Relaxed structures from a DFT study of HCOOH adsorbed on bare CoSi2(111), ending in a Si-Co-Si trilayer

They can include metastable forms and reference structures, such as a clean host or a free molecule. Learned potentials proposed many of the starting structures, and made any amorphous part.

A slab (CCo27H2O2Si54), relaxed in r2SCAN+rVV10 with the first 27 atoms held:
86
Lattice="11.2586 0 0 -5.6293 9.7502 0 0 0 25" pbc="T T F"
Si 0 0 5
Si 3.753 0 5
Si 7.506 0 5
Si -1.876 3.25 5
Si 1.876 3.25 5
Si 5.629 3.25 5
Si -3.753 6.5 5
Si 0 6.5 5
Si 3.753 6.5 5
Co 0 2.167 5.766
Co 3.753 2.167 5.766
Co 7.506 2.167 5.766
Co -1.876 5.417 5.766
Co 1.876 5.417 5.766
Co 5.629 5.417 5.766
Co -3.753 8.667 5.766
Co 0 8.667 5.766
Co 3.753 8.667 5.766
Si 1.876 1.083 6.532
Si 5.629 1.083 6.532
Si 9.382 1.083 6.532
Si 0 4.333 6.532
Si 3.753 4.333 6.532
Si 7.506 4.333 6.532
Si -1.876 7.583 6.532
Si 1.876 7.583 6.532
Si 5.629 7.583 6.532
Si 0 2.156 8.043
Si 3.76 2.151 8.044
Si 7.51 2.164 8.04
Si -1.881 5.421 8.039
Si 1.872 5.419 8.049
Si 5.646 5.418 8.044
Si -3.741 8.659 8.034
Si -0.006 8.668 8.039
Si 3.761 8.671 8.043
Co 1.883 1.065 8.836
Co 5.635 1.079 8.85
Co -0.005 4.331 8.844
Co 3.76 4.329 8.844
Co 7.512 4.33 8.85
Co -1.875 7.582 8.838
Co 1.875 7.588 8.844
Co 5.647 7.586 8.836
Co 9.383 1.082 8.852
Si 7.508 0.004 9.646
Si 1.877 3.241 9.557
Si 5.642 3.242 9.633
Si 9.379 3.245 9.646
Si -3.742 6.497 9.643
Si 0.002 6.498 9.623
Si 3.76 6.504 9.557
Si -5.627 9.748 9.633
Si -1.869 9.742 9.643
Si 1.887 1.05 11.127
Si 5.638 1.076 11.142
Si 9.387 1.079 11.145
Si -0.014 4.329 11.146
Si 7.515 4.328 11.142
Si -1.87 7.579 11.127
Si 1.872 7.596 11.146
Si 5.663 7.59 11.127
Si 3.773 4.321 11.157
Co 1.877 3.235 11.823
Co 3.765 6.505 11.823
Co 5.635 3.246 11.933
Co -3.739 6.5 11.944
Co 0.009 6.494 11.931
Co -5.617 9.742 11.932
Co -1.87 9.736 11.944
Co -1.875 3.248 11.952
Co 1.878 9.748 11.953
Si 0.009 2.16 12.549
Si 3.748 2.156 12.548
Si 1.893 5.406 12.528
Si 5.635 5.425 12.548
Si 3.762 8.66 12.549
Si 7.508 2.164 12.602
Si -1.869 5.422 12.583
Si -3.747 8.662 12.609
Si -0.002 8.655 12.585
H 0.074 6.439 14.187
O 2.153 5.253 14.34
O 0.328 6.289 15.182
C 1.433 5.659 15.282
H 1.769 5.462 16.3

A slab (CCo27H2O2Si54), relaxed in r2SCAN+rVV10 with the first 27 atoms held:
86
Lattice="11.2586 0 0 -5.6293 9.7502 0 0 0 25" pbc="T T F"
Si 0 0 5
Si 3.753 0 5
Si 7.506 0 5
Si -1.876 3.25 5
Si 1.876 3.25 5
Si 5.629 3.25 5
Si -3.753 6.5 5
Si 0 6.5 5
Si 3.753 6.5 5
Co 0 2.167 5.766
Co 3.753 2.167 5.766
Co 7.506 2.167 5.766
Co -1.876 5.417 5.766
Co 1.876 5.417 5.766
Co 5.629 5.417 5.766
Co -3.753 8.667 5.766
Co 0 8.667 5.766
Co 3.753 8.667 5.766
Si 1.876 1.083 6.532
Si 5.629 1.083 6.532
Si 9.382 1.083 6.532
Si 0 4.333 6.532
Si 3.753 4.333 6.532
Si 7.506 4.333 6.532
Si -1.876 7.583 6.532
Si 1.876 7.583 6.532
Si 5.629 7.583 6.532
Si 0.001 2.159 8.04
Si 3.756 2.171 8.036
Si 7.501 2.166 8.042
Si -1.87 5.416 8.041
Si 1.891 5.402 8.043
Si 5.63 5.412 8.042
Si -3.746 8.668 8.04
Si 0.005 8.666 8.046
Si 3.754 8.655 8.044
Co 1.885 1.087 8.836
Co 5.624 1.092 8.84
Co 9.374 1.075 8.845
Co 0.01 4.326 8.839
Co 7.507 4.328 8.842
Co -1.874 7.58 8.842
Co 1.886 7.564 8.843
Co 5.63 7.581 8.849
Co 3.767 4.327 8.853
Si 0.005 0.003 9.598
Si -1.872 3.247 9.604
Si 1.889 3.252 9.641
Si -3.751 6.496 9.629
Si 0.006 6.491 9.633
Si 3.76 6.497 9.631
Si -1.875 9.749 9.632
Si 1.862 9.735 9.616
Si 5.641 3.248 9.655
Si 1.895 1.091 11.127
Si 5.613 1.102 11.119
Si 9.367 1.055 11.127
Si 0.014 4.32 11.133
Si 7.521 4.364 11.124
Si -1.881 7.571 11.125
Si 1.882 7.592 11.146
Si 3.801 4.335 11.151
Si 5.658 7.577 11.151
Co 0.015 0.008 11.876
Co 3.754 0.015 11.934
Co 9.379 3.227 11.894
Co 1.911 3.261 11.935
Co -3.743 6.504 11.932
Co 0.018 6.472 11.933
Co 3.767 6.53 11.93
Co 1.782 9.719 11.904
Co 5.696 3.218 11.977
Si 0.033 2.177 12.534
Si -0.102 8.593 12.533
Si 3.762 2.179 12.597
Si -1.864 5.399 12.572
Si 1.898 5.409 12.574
Si 5.632 5.41 12.593
Si -3.748 8.68 12.583
Si 3.776 8.697 12.63
Si 7.583 2.2 12.707
O 7.621 0.807 13.725
C 3.026 9.609 14.255
H 10.26 0.859 14.558
H 2.426 8.914 14.845
O 9.534 0.48 15.084

A slab (CCo27H2O2Si54), relaxed in r2SCAN+rVV10 with the first 27 atoms held:
86
Lattice="11.2586 0 0 -5.6293 9.7502 0 0 0 25" pbc="T T F"
Si 0 0 5
Si 3.753 0 5
Si 7.506 0 5
Si -1.876 3.25 5
Si 1.876 3.25 5
Si 5.629 3.25 5
Si -3.753 6.5 5
Si 0 6.5 5
Si 3.753 6.5 5
Co 0 2.167 5.766
Co 3.753 2.167 5.766
Co 7.506 2.167 5.766
Co -1.876 5.417 5.766
Co 1.876 5.417 5.766
Co 5.629 5.417 5.766
Co -3.753 8.667 5.766
Co 0 8.667 5.766
Co 3.753 8.667 5.766
Si 1.876 1.083 6.532
Si 5.629 1.083 6.532
Si 9.382 1.083 6.532
Si 0 4.333 6.532
Si 3.753 4.333 6.532
Si 7.506 4.333 6.532
Si -1.876 7.583 6.532
Si 1.876 7.583 6.532
Si 5.629 7.583 6.532
Si 0.002 2.159 8.049
Si 3.766 2.16 8.036
Si 7.496 2.163 8.037
Si -1.876 5.41 8.048
Si 5.631 5.4 8.037
Si -3.74 8.683 8.039
Si 0.001 8.676 8.037
Si 3.763 8.661 8.038
Si 1.888 5.402 8.05
Co 1.885 1.101 8.848
Co 5.635 1.078 8.849
Co 9.378 1.073 8.84
Co 7.5 4.326 8.84
Co -1.875 7.589 8.839
Co 1.884 7.582 8.84
Co 5.648 7.573 8.819
Co 0.011 4.318 8.874
Co 3.764 4.318 8.854
Si 0.007 6.504 9.543
Si 3.762 6.494 9.543
Si 3.757 0.006 9.636
Si 5.635 3.236 9.65
Si 9.377 3.236 9.577
Si -3.744 6.49 9.615
Si -5.62 9.748 9.558
Si 1.869 9.743 9.63
Si 1.895 3.255 9.666
Si 1.892 1.107 11.139
Si 5.641 1.069 11.13
Si 9.353 1.051 11.131
Si 7.498 4.313 11.127
Si -1.895 7.594 11.124
Si 1.888 7.574 11.14
Si 5.669 7.573 11.101
Si 0.038 4.302 11.192
Si 3.771 4.311 11.161
Co -0.009 6.494 11.801
Co 3.789 6.497 11.799
Co -5.613 9.739 11.828
Co 3.735 0.002 11.939
Co 9.39 3.227 11.859
Co 7.509 6.488 11.916
Co 1.874 9.725 11.946
Co 5.634 3.235 11.963
Co 1.915 3.264 12.074
Si -0.059 2.098 12.536
Si -1.89 5.406 12.487
Si 5.649 5.415 12.546
Si -3.758 8.649 12.546
Si -0.027 8.67 12.541
Si 3.788 8.663 12.502
Si 3.817 2.114 12.599
Si 7.512 2.158 12.579
Si 1.897 5.469 12.603
C 1.599 3.009 13.869
O 0.51 2.357 14.19
O 1.873 5.712 14.247
H 1.911 6.636 14.519
H 2.153 3.341 14.753

A slab (CCo27H2O2Si54), relaxed in rev-vdW-DF2 with the first 27 atoms held:
86
Lattice="11.3464 0 0 -5.6732 9.8263 0 0 0 25.195" pbc="T T F"
Si 0 0 5.039
Si 3.782 0 5.039
Si 7.564 0 5.039
Si -1.891 3.275 5.039
Si 1.891 3.275 5.039
Si 5.673 3.275 5.039
Si -3.782 6.551 5.039
Si 0 6.551 5.039
Si 3.782 6.551 5.039
Co 0 2.184 5.811
Co 3.782 2.184 5.811
Co 7.565 2.184 5.811
Co -1.891 5.459 5.811
Co 1.891 5.459 5.811
Co 5.673 5.459 5.811
Co -3.782 8.735 5.811
Co 0 8.735 5.811
Co 3.782 8.735 5.811
Si 1.891 1.091 6.583
Si 5.673 1.091 6.583
Si 9.455 1.091 6.583
Si 0 4.367 6.583
Si 3.782 4.367 6.583
Si 7.564 4.367 6.583
Si -1.891 7.642 6.583
Si 1.891 7.642 6.583
Si 5.673 7.642 6.583
Si -0.001 2.172 8.105
Si 3.788 2.167 8.106
Si 7.567 2.181 8.102
Si -1.898 5.464 8.1
Si 1.885 5.462 8.114
Si 5.69 5.461 8.105
Si -3.769 8.726 8.094
Si -0.008 8.736 8.1
Si 3.791 8.739 8.105
Co 1.896 1.071 8.908
Co 5.677 1.087 8.922
Co 9.456 1.09 8.925
Co -0.008 4.365 8.915
Co 3.789 4.362 8.913
Co 7.569 4.364 8.922
Co -1.89 7.641 8.911
Co 1.888 7.65 8.915
Co 5.693 7.647 8.907
Si 1.891 3.265 9.641
Si 3.79 6.554 9.642
Si 7.566 0.006 9.732
Si 5.686 3.267 9.721
Si 9.45 3.269 9.732
Si -3.772 6.548 9.732
Si 0.001 6.549 9.71
Si -5.671 9.823 9.724
Si -1.885 9.817 9.732
Si 1.901 1.059 11.219
Si 5.68 1.086 11.235
Si 9.46 1.087 11.239
Si -0.018 4.361 11.235
Si 3.804 4.353 11.242
Si 7.571 4.362 11.235
Si -1.883 7.636 11.222
Si 5.704 7.648 11.219
Si 1.886 7.659 11.235
Co 1.891 3.263 11.923
Co 3.791 6.555 11.925
Co 5.678 3.271 12.039
Co 0.013 6.542 12.038
Co -3.769 6.551 12.049
Co -5.663 9.818 12.04
Co -1.885 9.812 12.049
Co 7.564 0 12.055
Co 9.454 3.273 12.054
Si 1.912 5.445 12.647
Si 0.008 2.179 12.686
Si 3.775 2.176 12.687
Si 7.565 2.182 12.742
Si -1.885 5.462 12.717
Si 5.675 5.467 12.687
Si -3.779 8.731 12.743
Si -0.001 8.725 12.718
Si 3.788 8.727 12.687
H 0.085 6.485 14.303
O 2.176 5.286 14.497
O 0.329 6.339 15.312
C 1.44 5.701 15.432
H 1.761 5.509 16.465

A slab (CCo27H2O2Si54), relaxed in vdW-DF2 with the first 27 atoms held:
86
Lattice="11.6053 0 0 -5.8027 10.0505 0 0 0 25.77" pbc="T T F"
Si 0 0 5.154
Si 3.869 0 5.154
Si 7.737 0 5.154
Si -1.934 3.35 5.154
Si 1.934 3.35 5.154
Si 5.802 3.35 5.154
Si -3.869 6.7 5.154
Si 0 6.7 5.154
Si 3.869 6.7 5.154
Co 0 2.234 5.944
Co 3.869 2.234 5.944
Co 7.737 2.234 5.944
Co -1.934 5.584 5.944
Co 1.934 5.584 5.944
Co 5.802 5.584 5.944
Co -3.869 8.934 5.944
Co 0 8.934 5.944
Co 3.869 8.934 5.944
Si 1.934 1.116 6.733
Si 5.802 1.116 6.733
Si 9.671 1.116 6.733
Si 0 4.466 6.733
Si 3.869 4.466 6.733
Si 7.737 4.466 6.733
Si -1.934 7.817 6.733
Si 1.934 7.817 6.733
Si 5.802 7.817 6.733
Si 0.004 2.231 8.283
Si 3.874 2.229 8.282
Si 7.741 2.23 8.282
Si -1.931 5.582 8.279
Si 1.939 5.581 8.284
Si 5.81 5.581 8.28
Si -3.863 8.927 8.281
Si 0.003 8.93 8.28
Si 3.872 8.93 8.281
Co 1.938 1.11 9.124
Co 5.807 1.112 9.126
Co 9.676 1.113 9.126
Co 0.003 4.467 9.123
Co 3.875 4.464 9.12
Co 7.743 4.464 9.125
Co -1.929 7.812 9.127
Co 1.937 7.814 9.123
Co 5.806 7.813 9.126
Si -1.93 3.347 9.968
Si 1.939 3.348 9.954
Si 5.808 3.346 9.964
Si -3.864 6.697 9.97
Si 0.005 6.697 9.977
Si 3.871 6.697 9.967
Si -5.798 10.046 9.969
Si -1.93 10.046 9.97
Si 1.939 10.047 9.97
Si 1.945 1.106 11.501
Si 5.814 1.11 11.502
Si 9.682 1.109 11.503
Si 0.007 4.462 11.499
Si 3.885 4.457 11.496
Si 7.747 4.459 11.501
Si -1.922 7.808 11.502
Si 1.941 7.813 11.498
Si 5.81 7.808 11.503
Co -1.925 3.345 12.324
Co 1.943 3.346 12.305
Co 5.813 3.343 12.321
Co -3.86 6.693 12.326
Co 0.011 6.694 12.344
Co 3.871 6.691 12.325
Co -5.795 10.042 12.324
Co -1.924 10.043 12.326
Co 1.943 10.045 12.326
Si 0.007 2.231 13.05
Si 3.869 2.233 13.051
Si 7.742 2.229 13.056
Si -1.93 5.579 13.052
Si 1.94 5.573 13.05
Si 5.802 5.58 13.057
Si -3.865 8.93 13.056
Si 0.006 8.93 13.056
Si 3.871 8.928 13.056
H -0.088 6.707 15.319
O 1.668 5.275 16.091
O -0.145 6.66 16.302
C 0.838 5.847 16.767
H 0.774 5.781 17.859

A slab (CCo27H2O2Si54), relaxed in rev-vdW-DF2 with the first 27 atoms held:
86
Lattice="11.3464 0 0 -5.6732 9.8263 0 0 0 25.195" pbc="T T F"
Si 0 0 5.039
Si 3.782 0 5.039
Si 7.564 0 5.039
Si -1.891 3.275 5.039
Si 1.891 3.275 5.039
Si 5.673 3.275 5.039
Si -3.782 6.551 5.039
Si 0 6.551 5.039
Si 3.782 6.551 5.039
Co 0 2.184 5.811
Co 3.782 2.184 5.811
Co 7.565 2.184 5.811
Co -1.891 5.459 5.811
Co 1.891 5.459 5.811
Co 5.673 5.459 5.811
Co -3.782 8.735 5.811
Co 0 8.735 5.811
Co 3.782 8.735 5.811
Si 1.891 1.091 6.583
Si 5.673 1.091 6.583
Si 9.455 1.091 6.583
Si 0 4.367 6.583
Si 3.782 4.367 6.583
Si 7.564 4.367 6.583
Si -1.891 7.642 6.583
Si 1.891 7.642 6.583
Si 5.673 7.642 6.583
Si 0 2.175 8.112
Si 3.794 2.177 8.097
Si 7.553 2.182 8.1
Si 1.904 5.443 8.115
Si 5.676 5.444 8.098
Si -1.893 5.454 8.112
Si -0.002 8.744 8.1
Si 3.795 8.727 8.1
Si -3.769 8.756 8.101
Co 1.9 1.114 8.923
Co 5.677 1.086 8.922
Co 9.448 1.08 8.91
Co 3.797 4.349 8.921
Co 0.01 4.35 8.943
Co 7.557 4.362 8.914
Co 1.899 7.642 8.909
Co 5.697 7.633 8.889
Co -1.895 7.652 8.911
Si 3.794 6.545 9.623
Si 0.006 6.556 9.621
Si -5.663 9.824 9.642
Si 3.784 0.008 9.724
Si 5.68 3.262 9.738
Si 9.449 3.262 9.661
Si -3.773 6.541 9.708
Si 1.882 9.819 9.714
Si 1.91 3.285 9.753
Si 1.906 1.129 11.234
Si 5.683 1.078 11.224
Si 9.419 1.057 11.216
Si 3.805 4.349 11.247
Si 7.558 4.349 11.222
Si 1.901 7.638 11.229
Si 5.713 7.637 11.192
Si -1.914 7.658 11.216
Si 0.037 4.341 11.28
Co -0.012 6.548 11.893
Co 3.817 6.551 11.895
Co -5.657 9.822 11.927
Co 3.76 0.008 12.045
Co 9.466 3.252 11.96
Co 7.566 6.54 12.029
Co 1.883 9.805 12.049
Co 5.678 3.263 12.068
Co 1.934 3.31 12.18
Si -0.063 2.12 12.65
Si -1.9 5.45 12.626
Si 3.816 8.734 12.639
Si 3.846 2.135 12.736
Si 7.574 2.178 12.716
Si 1.908 5.53 12.731
Si 5.687 5.463 12.682
Si -3.792 8.717 12.683
Si -0.031 8.736 12.678
C 1.634 3.041 13.988
O 0.548 2.374 14.315
O 1.884 5.761 14.392
H 1.93 6.692 14.677
H 2.194 3.383 14.875

A slab (CCo27H2O2Si54), relaxed in vdW-DF2 with the first 27 atoms held:
86
Lattice="11.6053 0 0 -5.8027 10.0505 0 0 0 25.77" pbc="T T F"
Si 0 0 5.154
Si 3.869 0 5.154
Si 7.737 0 5.154
Si -1.934 3.35 5.154
Si 1.934 3.35 5.154
Si 5.802 3.35 5.154
Si -3.869 6.7 5.154
Si 0 6.7 5.154
Si 3.869 6.7 5.154
Co 0 2.234 5.944
Co 3.869 2.234 5.944
Co 7.737 2.234 5.944
Co -1.934 5.584 5.944
Co 1.934 5.584 5.944
Co 5.802 5.584 5.944
Co -3.869 8.934 5.944
Co 0 8.934 5.944
Co 3.869 8.934 5.944
Si 1.934 1.116 6.733
Si 5.802 1.116 6.733
Si 9.671 1.116 6.733
Si 0 4.466 6.733
Si 3.869 4.466 6.733
Si 7.737 4.466 6.733
Si -1.934 7.817 6.733
Si 1.934 7.817 6.733
Si 5.802 7.817 6.733
Si -0.003 2.216 8.295
Si 3.884 2.223 8.271
Si 7.726 2.232 8.281
Si -1.928 5.575 8.297
Si 1.955 5.564 8.302
Si 5.804 5.565 8.276
Si -0.001 8.94 8.282
Si 3.898 8.916 8.282
Si -3.854 8.97 8.281
Co 5.807 1.108 9.129
Co 9.664 1.095 9.11
Co 1.944 1.154 9.143
Co 3.887 4.441 9.126
Co 7.73 4.465 9.119
Co -1.943 7.827 9.114
Co 1.952 7.816 9.111
Co 5.842 7.801 9.094
Co 0.019 4.441 9.166
Si 0.01 6.712 9.814
Si 3.888 6.692 9.842
Si 9.66 3.327 9.868
Si -5.79 10.042 9.863
Si 1.924 10.04 9.938
Si 3.87 0.005 9.959
Si 5.816 3.334 9.971
Si 1.964 3.367 10.028
Si -3.855 6.688 9.953
Si 5.817 1.094 11.487
Si 9.622 1.058 11.471
Si 1.962 1.171 11.517
Si 3.909 4.437 11.507
Si 7.742 4.443 11.488
Si -1.956 7.832 11.482
Si 1.955 7.811 11.501
Si 5.853 7.806 11.46
Si 0.062 4.425 11.575
Co -0.01 6.689 12.127
Co -1.911 3.312 12.213
Co 3.913 6.686 12.159
Co -5.78 10.046 12.196
Co 3.845 0.003 12.328
Co 5.821 3.33 12.348
Co -3.858 6.683 12.325
Co 1.924 10.019 12.318
Co 2.007 3.403 12.53
Si -0.075 2.152 12.938
Si -1.94 5.566 12.931
Si 7.758 2.222 13.024
Si 5.827 5.583 13.002
Si 1.951 5.683 13.042
Si -3.878 8.906 13.001
Si -0.031 8.932 12.986
Si 3.906 8.933 12.957
Si 3.963 2.169 13.059
C 1.623 3.125 14.355
O 0.52 2.452 14.63
O 1.897 5.92 14.718
H 1.914 6.839 15.029
H 2.146 3.443 15.261
